Relaxed crystal structures

Zn2Ga2S5 (C2), relaxed in r2SCAN+rVV10:
{"group": "I2", "cell": {"a": 8.252, "b": 5.28, "c": 8.431, "beta": 91.19}, "sites": [["Zn", "4c", 0.2075, 0.015, 0.3946], ["Ga", "4c", 0.3981, -0.0115, 0.7946], ["S", "2b", 0.5, 0.246, 0], ["S", "4c", 0.0929, 0.2481, 0.1924], ["S", "4c", 0.1905, 0.7626, 0.8978]]}

LiZn2GaS4 (Pmn21), relaxed in r2SCAN+rVV10:
{"group": "Pmn2_1", "cell": {"a": 7.67, "b": 6.538, "c": 6.223}, "sites": [["Zn", "4b", 0.2516, 0.3316, 0], ["Li", "2a", 0, 0.8381, -0.0023], ["Ga", "2a", 0, 0.1739, 0.4994], ["S", "4b", 0.243, 0.3331, 0.3747], ["S", "2a", 0, 0.8431, 0.3829], ["S", "2a", 0, 0.1801, 0.8658]]}

LiZnGaS3 (Cm), relaxed in r2SCAN+rVV10:
{"group": "Cm", "cell": {"a": 6.59, "b": 11.407, "c": 6.23, "beta": 89.8}, "sites": [["Ga", "2a", 0.33, 0, 0], ["Zn", "4b", 0.335, 0.3322, 0.0068], ["Ga", "2a", 0.6669, 0, 0.4698], ["Li", "4b", 0.6615, 0.3334, 0.4913], ["S", "2a", 0.339, 0, 0.3627], ["S", "4b", 0.3253, 0.3367, 0.3727], ["S", "2a", 0.6602, 0, 0.8568], ["S", "4b", 0.6701, 0.3363, 0.8758]]}

Li2ZnGaAlS5 (C2), relaxed in r2SCAN+rVV10:
{"group": "C2", "cell": {"a": 11.809, "b": 5.478, "c": 12.089, "beta": 87.74}, "sites": [["Zn", "4c", 0.1501, 0.505, 0.0484], ["Ga", "4c", 0.947, -0.0245, 0.1509], ["Li", "4c", 0.2419, -0.0099, 0.2534], ["Li", "4c", 0.0457, 0.4911, 0.3508], ["Al", "4c", 0.8497, -0.0049, 0.4487], ["S", "2a", 0, 0.2338, 0], ["S", "4c", 0.796, 0.7496, 0.1009], ["S", "4c", 0.0918, 0.74, 0.1951], ["S", "4c", 0.8948, 0.2213, 0.2964], ["S", "4c", 0.203, 0.2482, 0.4112], ["S", "2b", 0, 0.7727, 0.5]]}

Li2BeGaAlS5 (C2), relaxed in r2SCAN+rVV10:
{"group": "C2", "cell": {"a": 11.493, "b": 5.311, "c": 12.047, "beta": 87.39}, "sites": [["Be", "4c", 0.1517, 0.505, 0.0443], ["Ga", "4c", 0.9461, 0.9714, 0.1426], ["Li", "4c", 0.2402, 0.9815, 0.2433], ["Li", "4c", 0.0482, 0.4808, 0.3436], ["Al", "4c", 0.85, 0.9771, 0.4472], ["S", "2a", 0, 0.264, 0], ["S", "4c", 0.7886, 0.7504, 0.0863], ["S", "4c", 0.0931, 0.7136, 0.1802], ["S", "4c", 0.8943, 0.2083, 0.2937], ["S", "4c", 0.2013, 0.2251, 0.4077], ["S", "2b", 0, 0.7426, 0.5]]}

Li3ZnGa2AlS7 (P1), relaxed in r2SCAN+rVV10:
{"group": "P1", "cell": {"a": 6.594, "b": 6.587, "c": 6.604, "alpha": 99.46, "beta": 99.54, "gamma": 99.43}, "sites": [["Zn", "1a", 0.99, 0.99, 0.99], ["Ga", "1a", 0.2697, 0.1232, 0.5767], ["Ga", "1a", 0.5777, 0.2712, 0.1219], ["Al", "1a", 0.1246, 0.575, 0.2699], ["Li", "1a", 0.4142, 0.7062, 0.8506], ["Li", "1a", 0.853, 0.4188, 0.7047], ["Li", "1a", 0.7052, 0.8518, 0.4165], ["S", "1a", 0.2535, 0.2563, 0.2532], ["S", "1a", 0.5188, 0.3718, 0.8076], ["S", "1a", 0.8122, 0.5188, 0.3688], ["S", "1a", 0.3686, 0.8075, 0.5159], ["S", "1a", 0.6721, 0.9616, 0.0941], ["S", "1a", 0.0948, 0.6722, 0.9652], ["S", "1a", 0.9614, 0.0955, 0.6729]]}

Li2ZnGaAlS5 (C2), relaxed in HSEsol:
{"group": "C2", "cell": {"a": 11.772, "b": 5.469, "c": 12.054, "beta": 87.68}, "sites": [["Zn", "4c", 0.15, 0.505, 0.0486], ["Ga", "4c", 0.9469, -0.0244, 0.1509], ["Li", "4c", 0.2419, -0.0102, 0.2533], ["Li", "4c", 0.0455, 0.491, 0.3505], ["Al", "4c", 0.8497, -0.0055, 0.4486], ["S", "2a", 0, 0.233, 0], ["S", "4c", 0.7962, 0.75, 0.1009], ["S", "4c", 0.0915, 0.7404, 0.1951], ["S", "4c", 0.8946, 0.2203, 0.2961], ["S", "4c", 0.2029, 0.2478, 0.4115], ["S", "2b", 0, 0.7727, 0.5]]}

Li2ZnGaAlS5 (C222), relaxed in r2SCAN+rVV10:
{"group": "C222", "cell": {"a": 5.523, "b": 25.926, "c": 5.423}, "sites": [["Zn", "2a", 0, 0, 0], ["Zn", "2c", 0.5, 0, 0.5], ["Ga", "4h", 0, 0.0992, 0.5], ["Li", "4g", 0, 0.603, 0], ["Al", "4g", 0, 0.1997, 0], ["Li", "4h", 0, 0.7014, 0.5], ["S", "8l", 0.2484, 0.0507, 0.2542], ["S", "8l", 0.2298, 0.1511, 0.7459], ["S", "4k", 0.25, 0.25, 0.2246]]}

Li2ZnGaAlS5 (P21), relaxed in r2SCAN+rVV10:
{"group": "P2_1", "cell": {"a": 7.74, "b": 6.213, "c": 16.393, "beta": 97.48}, "sites": [["Zn", "2a", 0.2638, 0.5, 0.0671], ["Zn", "2a", 0.7748, 0.5007, 0.0683], ["Ga", "2a", 0.0397, -0.0003, 0.1293], ["Li", "2a", 0.5378, -0.002, 0.1373], ["Ga", "2a", 0.5599, 0.4941, 0.2681], ["Li", "2a", 0.0629, 0.4929, 0.27], ["Al", "2a", 0.3272, -0.0076, 0.3298], ["Li", "2a", 0.8341, -0.0107, 0.3358], ["Al", "2a", 0.8647, 0.4899, 0.4693], ["Li", "2a", 0.37, 0.4881, 0.4676], ["S", "2a", 0.2657, 0.8761, 0.0664], ["S", "2a", 0.7759, 0.8764, 0.0689], ["S", "2a", 0.0372, 0.3667, 0.1324], ["S", "2a", 0.5374, 0.3853, 0.1337], ["S", "2a", 0.5559, 0.861, 0.2744], ["S", "2a", 0.0708, 0.8798, 0.2622], ["S", "2a", 0.3389, 0.3559, 0.3295], ["S", "2a", 0.8189, 0.378, 0.3369], ["S", "2a", 0.8782, 0.8533, 0.4745], ["S", "2a", 0.3515, 0.8763, 0.4615]]}
